Relaxed surfaces of MgZnHg2Se4 (I-42m)

Miller indices refer to the conventional cell with roughly a = 6.0 Å, c = 11.9 Å. A slab's termination, or an adsorbate's site, needn't be the most stable one. Unless it was free, the lattice is the bulk crystal's, which may come from another functional.

A (001) slab (6 Hg, 3 Mg, 12 Se and 3 Zn atoms), relaxed in r2SCAN:
24
Lattice="6.0034 0 0 0 6.0034 0 0 0 32.2214" pbc="T T F"
Hg 0 3.002 8.453
Se 4.23 1.335 8.697
Se 1.774 4.669 8.697
Mg 0 0 10.132
Zn 3.002 3.002 10.121
Se 1.523 1.581 11.514
Se 4.48 4.423 11.514
Hg 3.002 0 13.069
Hg 0 3.002 13.188
Se 4.535 1.433 14.745
Se 1.468 4.571 14.745
Zn 0 0 16.111
Mg 3.002 3.002 16.111
Se 1.468 1.433 17.477
Se 4.535 4.571 17.477
Hg 0 3.002 19.034
Hg 3.002 0 19.152
Se 4.48 1.581 20.707
Se 1.523 4.423 20.707
Mg 0 0 22.089
Zn 3.002 3.002 22.1
Se 1.774 1.335 23.525
Se 4.23 4.669 23.525
Hg 0 3.002 23.768

A (001) slab (6 Hg, 3 Mg, 12 Se and 3 Zn atoms), relaxed in r2SCAN with the first 12 atoms held:
24
Lattice="6.0034 0 0 0 6.0034 0 0 0 30.8546" pbc="T T F"
Se 4.553 1.451 11.76
Se 1.451 4.553 11.76
Zn 0 0 13.127
Mg 3.002 3.002 13.127
Se 1.451 1.451 14.494
Se 4.553 4.553 14.494
Hg 3.002 0 16.111
Hg 0 3.002 16.111
Se 4.452 1.551 17.727
Se 1.551 4.452 17.727
Mg 0 0 19.094
Zn 3.002 3.002 19.094
Zn 3.002 3.002 5.726
Se 1.561 1.561 8.485
Se 4.442 4.442 8.485
Mg 0 0 9.635
Hg 3.002 0 9.992
Hg 0 3.002 9.992
Se 1.582 1.582 20.457
Se 4.422 4.422 20.457
Hg 3.002 0 22.102
Hg 0 3.002 22.102
Se 5.16 0.843 23.607
Se 0.843 5.16 23.607

A (102) slab (10 Hg, 5 Mg, 20 Se and 5 Zn atoms), relaxed in r2SCAN:
40
Lattice="6.0034 0 0 0 16.929 0 0 0 23.0324" pbc="T T F"
Se 4.574 2.061 6.994
Se 4.629 10.419 7.043
Se 4.45 6.535 7.193
Se 4.328 14.868 7.246
Hg 5.623 4.311 7.75
Hg 5.638 12.7 7.757
Mg 5.712 16.892 7.826
Zn 5.705 8.446 7.866
Hg 3.21 2.137 9.241
Hg 3.177 10.607 9.233
Se 1.57 8.432 9.341
Mg 3.087 6.343 9.366
Zn 3.106 14.79 9.35
Se 1.694 16.822 9.375
Se 1.575 4.254 9.521
Se 1.649 12.792 9.457
Se 4.509 14.718 11.412
Zn 0.132 4.207 11.516
Se 4.627 6.181 11.472
Hg 0.049 8.444 11.546
Mg 0.107 12.671 11.516
Hg 0.049 16.898 11.486
Se 4.627 2.232 11.56
Se 4.509 10.624 11.62
Se 1.575 4.159 13.511
Se 1.649 12.551 13.576
Mg 3.087 2.07 13.666
Se 1.694 8.52 13.657
Zn 3.106 10.552 13.682
Se 1.57 16.91 13.691
Hg 3.21 6.276 13.792
Hg 3.177 14.735 13.8
Mg 5.712 8.45 15.206
Zn 5.705 16.896 15.167
Hg 5.623 4.102 15.282
Hg 5.638 12.643 15.275
Se 4.45 1.878 15.839
Se 4.328 10.474 15.786
Se 4.574 6.352 16.038
Se 4.629 14.923 15.99
